Relaxed point defects in Mg4Rh3Pt9 (Pm-3m)

Each is one defect in a periodic cell, named by the atoms that it adds and removes. Nearby atoms may have rearranged, and its site needn't be the most stable one. Unless it was free, the lattice is the bulk crystal's, which may come from another functional.

One interstitial C atom (CMg16Pt36Rh12), relaxed in r2SCAN with the lattice free:
65
Lattice="-7.837 -7.837 0 0 7.837 7.837 15.674 15.674 -15.674" pbc="T T T"
Pt 5.911 7.819 -11.759
Pt 7.853 9.761 -11.759
Pt 9.801 11.738 -11.776
Pt 11.771 13.708 -11.776
Mg 5.898 9.774 -9.812
Pt 7.853 11.72 -9.799
Mg 9.814 13.695 -9.819
Pt 11.789 15.656 -9.799
Pt 1.957 3.883 -7.858
Pt 3.952 5.878 -7.858
Rh 5.955 7.819 -7.858
Rh 7.853 9.717 -7.858
Pt 5.911 11.72 -7.858
Rh 7.853 13.649 -7.858
C 7.853 15.656 -7.858
Rh 9.86 15.656 -7.858
Pt 11.789 17.598 -7.858
Mg 1.977 5.858 -5.896
Pt 3.952 7.819 -5.916
Mg 5.898 9.774 -5.903
Pt 7.853 11.72 -5.916
Mg 5.891 13.695 -5.896
Rh 7.853 15.656 -5.851
Mg 9.814 17.617 -5.896
Pt 11.771 19.575 -5.91
Pt -1.926 -0.018 -3.957
Pt 0.016 1.924 -3.957
Pt 1.964 3.901 -3.939
Pt 3.934 5.871 -3.939
Pt 1.957 7.819 -3.922
Pt 3.934 9.767 -3.939
Pt 5.905 11.738 -3.939
Pt 7.853 13.715 -3.922
Mg -1.946 1.943 -1.982
Pt 0.016 3.918 -1.962
Mg 1.97 5.865 -1.975
Pt 3.917 7.819 -1.962
Mg 1.97 9.774 -1.975
Pt 3.934 11.738 -1.969
Mg 5.898 13.702 -1.975
Rh 7.853 15.656 -1.919
Pt -3.92 -1.959 -0.021
Rh -1.991 -0.018 -0.021
Rh 0.016 1.989 -0.021
Pt -1.926 3.918 -0.021
Pt 1.957 3.918 -0.021
Rh 0.016 5.921 -0.021
Rh 1.914 7.819 -0.021
Pt 3.917 9.761 -0.021
Mg -5.867 -1.972 1.934
Pt -3.92 -0.018 1.921
Mg -1.946 1.943 1.941
Pt 0.016 3.918 1.921
Mg -1.939 5.865 1.934
Rh 0.016 7.819 1.877
Mg 1.97 9.774 1.934
Pt 3.934 11.738 1.927
Pt -3.903 1.93 3.898
Pt -1.932 3.901 3.898
Pt 0.016 5.878 3.88
Pt 1.957 7.819 3.88
Rh 0.016 7.819 5.809
Mg -5.86 1.943 5.855
Pt -3.903 3.901 5.868
Mg -1.946 5.858 5.855
